Relaxed structures from a DFT study of interstitial Mo at the 30° Shockley partial in Si (Fd-3m)

They can include metastable forms and reference structures, such as a clean host or a free molecule. Learned potentials proposed many of the starting structures, and made any amorphous part.

The defect in the dipole's cell (MoSi576), relaxed in r2SCAN:
577
Lattice="20.5541 -18.8822 0.9265 19.5229 18.8822 -0.7957 0 0 15.3992" pbc="T T T"
Si 11.993 9.028 -0.318
Si 27.567 9.823 -0.262
Si 16.499 5.887 -0.15
Si 25.381 6.675 -0.175
Si 25.361 9.023 -0.183
Si 14.233 9.809 -0.202
Si 14.259 12.177 -0.182
Si 16.548 3.531 -0.084
Si 23.219 3.527 -0.066
Si 23.173 5.88 -0.124
Si 18.724 6.666 -0.122
Si 18.707 9.023 -0.137
Si 20.93 9.805 -0.133
Si 20.94 12.162 -0.104
Si 23.159 12.949 -0.13
Si 16.501 12.952 -0.116
Si 23.194 15.305 -0.065
Si 21.012 2.739 -0.044
Si 16.561 15.312 -0.043
Si 18.802 16.105 -0.017
Si 12.378 -0.412 0.141
Si 18.911 -0.399 0.081
Si 14.549 0.388 0.068
Si 21.115 0.386 0.06
Si 12.422 -2.779 0.267
Si 25.762 -2.726 0.254
Si 28.089 -6.658 0.404
Si 10.288 -6.036 0.438
Si 10.283 -3.727 0.438
Si 30.332 -5.856 0.514
Si 30.351 -3.472 0.476
Si 8.048 -6.728 0.557
Si 5.877 -2.773 0.672
Si 32.612 -2.72 0.833
Si 5.952 -0.392 0.849
Si 3.788 0.409 0.94
Si 39.546 -0.408 1.064
Si 37.353 0.396 1.113
Si 4.064 2.764 1.164
Si 6.332 3.53 1.244
Si 32.82 -0.375 1.278
Si 6.377 5.894 1.32
Si 33.114 3.611 1.453
Si 33.132 5.949 1.485
Si 8.626 6.648 1.519
Si 28.696 6.725 1.614
Si 28.686 9.061 1.638
Si 10.879 9.832 1.584
Si 9.184 -0.625 1.718
Si 10.948 2.693 1.681
Si 30.909 2.871 1.666
Si 13.136 5.878 1.681
Si 26.495 5.92 1.747
Si 15.358 9.028 1.736
Si 13.172 3.515 1.762
Si 26.5 3.572 1.825
Si 19.841 5.88 1.812
Si 15.367 6.666 1.759
Si 22.059 6.663 1.801
Si 22.037 9.016 1.789
Si 17.59 9.808 1.784
Si 24.252 9.802 1.752
Si 24.253 12.15 1.777
Si 17.608 12.167 1.812
Si 19.838 12.952 1.83
Si 28.837 -0.368 1.893
Si 24.463 0.392 1.936
Si 17.674 2.743 1.865
Si 24.319 2.744 1.869
Si 19.891 3.526 1.87
Si 19.889 15.309 1.901
Si 22.114 16.106 1.884
Si 15.594 -0.401 2.042
Si 22.262 -0.4 1.979
Si 11.244 0.367 2.038
Si 17.798 0.39 2.003
Si 17.973 -16.118 2.102
Si 20.196 -15.32 2.082
Si 20.177 -3.535 2.114
Si 15.724 -2.754 2.129
Si 22.393 -2.751 2.118
Si 20.241 -12.962 2.153
Si 15.821 -12.157 2.208
Si 22.471 -12.177 2.169
Si 15.823 -9.808 2.232
Si 22.488 -9.817 2.198
Si 18.039 -9.026 2.194
Si 24.721 -9.037 2.245
Si 18.016 -6.673 2.181
Si 24.711 -6.674 2.222
Si 13.57 -5.905 2.245
Si 20.233 -5.89 2.171
Si 13.526 -3.552 2.194
Si 26.906 -3.519 2.216
Si 26.942 -5.884 2.3
Si 9.169 -2.885 2.329
Si 29.13 -2.695 2.3
Si 30.893 0.611 2.26
Si 29.201 -9.852 2.403
Si 11.386 -9.063 2.353
Si 11.375 -6.725 2.374
Si 31.456 -6.672 2.47
Si 6.942 -5.956 2.501
Si 6.96 -3.618 2.547
Si 33.703 -5.909 2.662
Si 33.752 -3.544 2.739
Si 7.255 0.364 2.699
Si 36.018 -2.776 2.818
Si 2.717 -0.407 2.857
Si 0.528 0.398 2.907
Si 36.291 -0.42 3.035
Si 34.127 0.384 3.123
Si 7.477 2.705 3.152
Si 34.206 2.764 3.319
Si 32.026 6.718 3.429
Si 9.747 3.432 3.538
Si 29.793 3.718 3.546
Si 9.752 5.824 3.478
Si 29.786 6.026 3.545
Si 11.995 9.023 3.536
Si 11.989 6.644 3.58
Si 27.578 9.817 3.589
Si 14.314 2.735 3.73
Si 27.654 2.765 3.709
Si 16.493 5.883 3.702
Si 23.176 5.885 3.727
Si 18.72 6.665 3.729
Si 25.383 6.688 3.679
Si 18.706 9.022 3.712
Si 25.363 9.034 3.671
Si 14.233 9.81 3.651
Si 20.93 9.806 3.718
Si 14.257 12.178 3.674
Si 20.945 12.164 3.744
Si 16.498 12.951 3.741
Si 23.167 12.951 3.719
Si 27.695 0.396 3.797
Si 21.011 2.742 3.808
Si 16.539 3.525 3.769
Si 23.214 3.532 3.788
Si 16.553 15.311 3.817
Si 23.215 15.308 3.782
Si 18.792 16.105 3.84
Si 18.948 -0.397 3.921
Si 25.521 -0.398 3.901
Si 14.436 0.385 3.95
Si 21.15 0.389 3.899
Si 21.28 -16.116 3.999
Si 16.888 -15.314 4.048
Si 23.52 -15.321 4.023
Si 19.054 -2.75 4.028
Si 12.224 -0.429 4.048
Si 16.919 -12.958 4.113
Si 23.576 -12.962 4.097
Si 19.138 -12.171 4.087
Si 19.146 -9.815 4.116
Si 21.37 -9.032 4.12
Si 21.351 -6.676 4.104
Si 16.903 -5.892 4.107
Si 23.577 -5.897 4.132
Si 16.847 -3.54 4.054
Si 23.525 -3.54 4.065
Si 12.414 -2.775 4.125
Si 25.745 -2.744 4.103
Si 25.818 -12.187 4.162
Si 12.508 -9.833 4.248
Si 25.844 -9.819 4.183
Si 14.713 -9.029 4.167
Si 14.693 -6.68 4.158
Si 28.084 -9.039 4.3
Si 28.093 -6.658 4.251
Si 10.244 -5.914 4.296
Si 30.333 -5.842 4.349
Si 10.224 -3.554 4.302
Si 30.346 -3.453 4.284
Si 8.044 -6.721 4.41
Si 5.919 -2.794 4.516
Si 6.13 -0.431 4.638
Si 32.631 -2.737 4.656
Si 3.922 0.391 4.745
Si 30.934 0.607 4.715
Si 32.988 -0.406 5.016
Si 39.5 -0.409 4.953
Si 37.312 0.396 5.013
Si 4.085 2.755 5.004
Si 6.347 3.519 5.078
Si 6.385 5.888 5.161
Si 33.134 3.611 5.26
Si 33.14 5.949 5.327
Si 30.933 2.862 5.37
Si 8.631 6.646 5.364
Si 10.876 9.839 5.429
Si 10.921 2.68 5.547
Si 13.127 5.867 5.537
Si 28.693 6.728 5.505
Si 28.685 9.063 5.506
Si 13.157 3.499 5.619
Si 26.535 3.548 5.626
Si 26.498 5.902 5.592
Si 15.361 6.659 5.611
Si 15.356 9.022 5.587
Si 22.035 9.017 5.64
Si 17.59 9.803 5.635
Si 24.25 9.801 5.607
Si 24.248 12.148 5.635
Si 28.977 -0.366 5.658
Si 17.676 2.744 5.713
Si 24.338 2.743 5.711
Si 19.888 3.527 5.72
Si 19.842 5.882 5.662
Si 22.058 6.665 5.652
Si 17.612 12.163 5.661
Si 19.842 12.95 5.678
Si 19.897 15.308 5.745
Si 22.124 16.107 5.726
Si 15.627 -0.402 5.848
Si 17.822 0.391 5.826
Si 24.436 0.389 5.822
Si 20.186 -15.318 5.938
Si 22.241 -0.403 5.851
Si 17.96 -16.117 5.957
Si 20.237 -12.96 6.005
Si 22.467 -12.173 6.022
Si 22.488 -9.814 6.048
Si 18.039 -9.026 6.046
Si 18.014 -6.673 6.035
Si 20.231 -5.891 6.023
Si 13.532 -3.557 6.043
Si 20.174 -3.537 5.966
Si 15.729 -2.756 5.971
Si 22.39 -2.755 5.97
Si 11.087 0.348 5.989
Si 15.826 -12.155 6.052
Si 15.823 -9.807 6.082
Si 24.721 -9.033 6.096
Si 24.716 -6.67 6.071
Si 13.575 -5.909 6.087
Si 26.95 -5.878 6.146
Si 26.918 -3.511 6.061
Si 29.155 -2.692 6.13
Si 11.387 -9.067 6.177
Si 11.378 -6.731 6.175
Si 29.202 -9.853 6.251
Si 31.448 -6.661 6.315
Si 9.143 -2.874 6.309
Si 6.936 -5.96 6.36
Si 6.943 -3.623 6.429
Si 33.694 -5.904 6.517
Si 33.736 -3.537 6.597
Si 35.999 -2.769 6.674
Si 2.777 -0.405 6.658
Si 0.585 0.398 6.723
Si 7.089 0.394 6.653
Si 36.172 -0.405 6.921
Si 9.139 -0.622 6.963
Si 33.973 0.418 7.014
Si 7.447 2.724 7.023
Si 34.162 2.78 7.169
Si 9.745 5.831 7.333
Si 32.03 6.716 7.274
Si 9.731 3.442 7.394
Si 29.849 3.559 7.363
Si 29.828 5.914 7.382
Si 11.983 6.65 7.431
Si 11.992 9.03 7.383
Si 27.569 9.818 7.442
Si 27.666 2.759 7.527
Si 25.382 6.668 7.525
Si 25.363 9.019 7.519
Si 14.232 9.81 7.499
Si 14.258 12.177 7.52
Si 27.833 0.415 7.59
Si 14.329 2.734 7.578
Si 16.548 3.531 7.62
Si 23.217 3.528 7.627
Si 16.499 5.887 7.552
Si 23.171 5.881 7.579
Si 18.724 6.667 7.581
Si 18.706 9.023 7.565
Si 20.93 9.805 7.57
Si 20.939 12.162 7.598
Si 16.501 12.952 7.585
Si 23.158 12.95 7.573
Si 23.193 15.306 7.637
Si 25.624 -0.397 7.719
Si 21.011 2.737 7.654
Si 16.561 15.311 7.657
Si 18.802 16.106 7.684
Si 21.292 -16.116 7.84
Si 12.377 -0.412 7.842
Si 18.911 -0.4 7.781
Si 14.549 0.387 7.769
Si 21.116 0.384 7.759
Si 16.864 -15.318 7.9
Si 23.532 -15.324 7.863
Si 23.582 -12.964 7.94
Si 19.132 -12.174 7.938
Si 16.839 -3.538 7.906
Si 23.531 -3.536 7.912
Si 19.047 -2.753 7.88
Si 25.757 -2.746 7.948
Si 16.91 -12.96 7.964
Si 25.824 -12.193 8.006
Si 19.146 -9.817 7.966
Si 25.846 -9.823 8.031
Si 14.707 -9.034 8.017
Si 21.37 -9.032 7.97
Si 14.682 -6.684 8.01
Si 21.355 -6.675 7.953
Si 16.893 -5.892 7.959
Si 23.582 -5.893 7.98
Si 12.421 -2.78 7.968
Si 12.494 -9.82 8.097
Si 28.084 -9.04 8.148
Si 28.09 -6.659 8.102
Si 10.288 -6.037 8.139
Si 10.283 -3.728 8.139
Si 30.333 -3.451 8.139
Si 30.327 -5.84 8.2
Si 8.049 -6.731 8.26
Si 5.877 -2.773 8.373
Si 32.607 -2.729 8.519
Si 5.95 -0.392 8.551
Si 3.786 0.41 8.642
Si 39.55 -0.408 8.769
Si 37.358 0.395 8.819
Si 32.858 -0.389 8.934
Si 4.064 2.765 8.864
Si 6.332 3.531 8.945
Si 6.377 5.896 9.02
Si 33.109 3.603 9.135
Si 33.133 5.942 9.18
Si 8.626 6.65 9.219
Si 30.9 2.861 9.317
Si 28.711 6.702 9.322
Si 28.691 9.046 9.34
Si 10.875 9.843 9.281
Si 9.184 -0.625 9.419
Si 10.948 2.694 9.382
Si 26.513 3.547 9.43
Si 13.135 5.879 9.381
Si 26.508 5.904 9.443
Si 15.356 9.03 9.438
Si 13.171 3.516 9.463
Si 19.843 5.879 9.514
Si 15.366 6.668 9.46
Si 22.062 6.66 9.506
Si 22.039 9.014 9.491
Si 17.589 9.809 9.485
Si 24.254 9.797 9.454
Si 24.254 12.147 9.478
Si 17.607 12.168 9.513
Si 19.836 12.953 9.531
Si 28.847 -0.385 9.569
Si 24.473 0.381 9.635
Si 17.681 2.742 9.566
Si 24.325 2.732 9.556
Si 19.9 3.524 9.574
Si 19.887 15.31 9.602
Si 22.112 16.108 9.585
Si 15.595 -0.402 9.742
Si 22.268 -0.406 9.675
Si 11.244 0.367 9.738
Si 17.8 0.389 9.704
Si 17.968 -16.118 9.793
Si 20.193 -15.32 9.778
Si 20.177 -3.538 9.813
Si 15.725 -2.755 9.829
Si 22.395 -2.758 9.818
Si 30.909 0.596 9.81
Si 20.24 -12.962 9.851
Si 15.821 -12.159 9.904
Si 22.47 -12.178 9.868
Si 15.821 -9.81 9.931
Si 22.488 -9.818 9.897
Si 18.037 -9.027 9.894
Si 24.72 -9.038 9.944
Si 18.015 -6.675 9.881
Si 24.711 -6.676 9.922
Si 13.57 -5.907 9.945
Si 20.233 -5.892 9.87
Si 13.526 -3.554 9.894
Si 26.905 -3.521 9.915
Si 26.943 -5.886 9.999
Si 9.169 -2.885 10.03
Si 29.131 -2.699 9.989
Si 29.2 -9.849 10.103
Si 11.389 -9.068 10.053
Si 11.375 -6.73 10.074
Si 31.45 -6.655 10.165
Si 6.942 -5.957 10.202
Si 6.961 -3.618 10.248
Si 33.7 -5.903 10.362
Si 33.745 -3.539 10.439
Si 7.255 0.366 10.399
Si 36.013 -2.775 10.515
Si 2.715 -0.406 10.561
Si 0.525 0.399 10.612
Si 36.279 -0.419 10.737
Si 34.11 0.378 10.825
Si 7.477 2.706 10.852
Si 34.205 2.755 11.002
Si 32.029 6.71 11.126
Si 9.746 3.434 11.238
Si 29.797 3.683 11.217
Si 9.752 5.825 11.178
Si 11.993 9.029 11.233
Si 29.797 5.997 11.262
Si 11.987 6.649 11.279
Si 27.582 9.81 11.287
Si 14.316 2.735 11.429
Si 27.572 2.803 11.358
Si 16.494 5.883 11.401
Si 23.186 5.878 11.429
Si 18.72 6.664 11.429
Si 25.396 6.671 11.381
Si 18.706 9.022 11.412
Si 25.37 9.022 11.368
Si 14.231 9.814 11.351
Si 20.93 9.806 11.417
Si 14.252 12.183 11.374
Si 20.945 12.164 11.444
Si 16.495 12.954 11.441
Si 23.167 12.951 11.417
Si 27.71 0.317 11.488
Si 21.032 2.741 11.509
Si 16.542 3.525 11.468
Si 23.244 3.524 11.494
Si 16.548 15.314 11.516
Si 23.215 15.309 11.48
Si 18.788 16.106 11.54
Si 18.954 -0.397 11.619
Si 25.519 -0.409 11.609
Si 14.437 0.385 11.649
Si 21.158 0.387 11.598
Si 21.276 -16.115 11.697
Si 16.887 -15.316 11.741
Si 23.518 -15.321 11.723
Si 19.056 -2.751 11.728
Si 12.224 -0.43 11.748
Si 16.917 -12.959 11.811
Si 23.576 -12.961 11.797
Si 19.137 -12.173 11.786
Si 19.145 -9.817 11.815
Si 21.369 -9.035 11.819
Si 21.349 -6.679 11.804
Si 16.903 -5.893 11.807
Si 23.575 -5.902 11.832
Si 16.849 -3.54 11.753
Si 23.523 -3.548 11.766
Si 12.415 -2.775 11.824
Si 25.742 -2.75 11.803
Si 25.818 -12.185 11.862
Si 12.51 -9.839 11.949
Si 25.845 -9.817 11.884
Si 14.714 -9.031 11.866
Si 14.693 -6.681 11.858
Si 28.084 -9.035 12.001
Si 28.094 -6.653 11.952
Si 10.245 -5.916 11.995
Si 30.331 -5.83 12.05
Si 10.225 -3.555 12.001
Si 30.346 -3.435 11.989
Si 8.046 -6.726 12.109
Si 5.918 -2.792 12.215
Si 30.894 0.593 12.204
Si 6.131 -0.43 12.337
Si 32.63 -2.721 12.359
Si 3.923 0.392 12.445
Si 32.934 -0.377 12.72
Si 39.489 -0.408 12.656
Si 37.294 0.395 12.718
Si 4.083 2.756 12.703
Si 6.346 3.52 12.778
Si 6.385 5.889 12.861
Si 31.048 2.871 13.042
Si 33.211 3.629 12.979
Si 33.141 5.967 13.034
Si 8.631 6.648 13.064
Si 10.875 9.843 13.129
Mo 28.841 2 13.22
Si 10.921 2.68 13.246
Si 13.126 5.868 13.234
Si 28.704 6.728 13.206
Si 28.692 9.062 13.205
Si 29.005 -0.452 13.288
Si 13.157 3.5 13.317
Si 26.516 5.906 13.302
Si 15.36 6.66 13.309
Si 22.061 6.662 13.349
Si 15.355 9.023 13.285
Si 22.037 9.015 13.337
Si 17.589 9.804 13.333
Si 24.252 9.798 13.301
Si 24.249 12.146 13.33
Si 17.682 2.744 13.41
Si 24.355 2.73 13.432
Si 19.897 3.526 13.417
Si 26.537 3.563 13.363
Si 19.844 5.88 13.359
Si 17.611 12.164 13.359
Si 19.841 12.951 13.376
Si 19.895 15.309 13.443
Si 22.123 16.107 13.424
Si 15.63 -0.401 13.546
Si 17.825 0.391 13.524
Si 24.439 0.384 13.527
Si 20.182 -15.318 13.636
Si 22.244 -0.404 13.553
Si 17.953 -16.118 13.655
Si 20.236 -12.96 13.705
Si 22.466 -12.172 13.722
Si 22.488 -9.812 13.748
Si 18.041 -9.024 13.746
Si 18.015 -6.672 13.735
Si 20.231 -5.891 13.723
Si 13.534 -3.556 13.742
Si 20.175 -3.537 13.666
Si 15.73 -2.755 13.67
Si 22.391 -2.756 13.671
Si 11.088 0.348 13.688
Si 15.832 -12.152 13.752
Si 15.825 -9.803 13.783
Si 24.723 -9.03 13.797
Si 24.718 -6.666 13.773
Si 13.577 -5.908 13.787
Si 26.953 -5.87 13.847
Si 26.921 -3.497 13.768
Si 11.391 -9.067 13.877
Si 11.38 -6.731 13.874
Si 29.182 -2.723 13.885
Si 29.202 -9.851 13.951
Si 31.446 -6.656 14.015
Si 9.143 -2.875 14.007
Si 6.936 -5.96 14.056
Si 6.943 -3.623 14.126
Si 33.691 -5.897 14.219
Si 33.733 -3.528 14.298
Si 35.994 -2.766 14.376
Si 2.776 -0.405 14.356
Si 0.583 0.398 14.42
Si 7.09 0.394 14.351
Si 36.138 -0.401 14.624
Si 9.14 -0.622 14.662
Si 33.926 0.424 14.732
Si 7.447 2.724 14.722
Si 34.177 2.778 14.905
Si 9.745 5.83 15.032
Si 32.022 6.72 14.981
Si 9.731 3.442 15.093
Si 29.842 3.575 15.131
Si 29.819 5.917 15.089
Si 11.984 6.649 15.129
Si 27.82 0.45 15.312
Si 14.329 2.735 15.275
Si 25.627 -0.372 15.427
Si 27.649 2.8 15.357
Si 21.29 -16.116 15.54
Si 16.875 -15.317 15.607
Si 23.53 -15.323 15.562
Si 23.581 -12.964 15.64
Si 19.133 -12.173 15.639
Si 16.84 -3.537 15.605
Si 23.537 -3.527 15.614
Si 19.047 -2.751 15.579
Si 16.911 -12.959 15.667
Si 25.824 -12.193 15.706
Si 19.148 -9.815 15.666
Si 25.846 -9.824 15.731
Si 14.708 -9.032 15.718
Si 21.372 -9.03 15.67
Si 14.683 -6.682 15.71
Si 21.358 -6.671 15.653
Si 16.893 -5.891 15.658
Si 23.584 -5.887 15.681
Si 12.494 -9.817 15.8
Si 28.083 -9.04 15.848
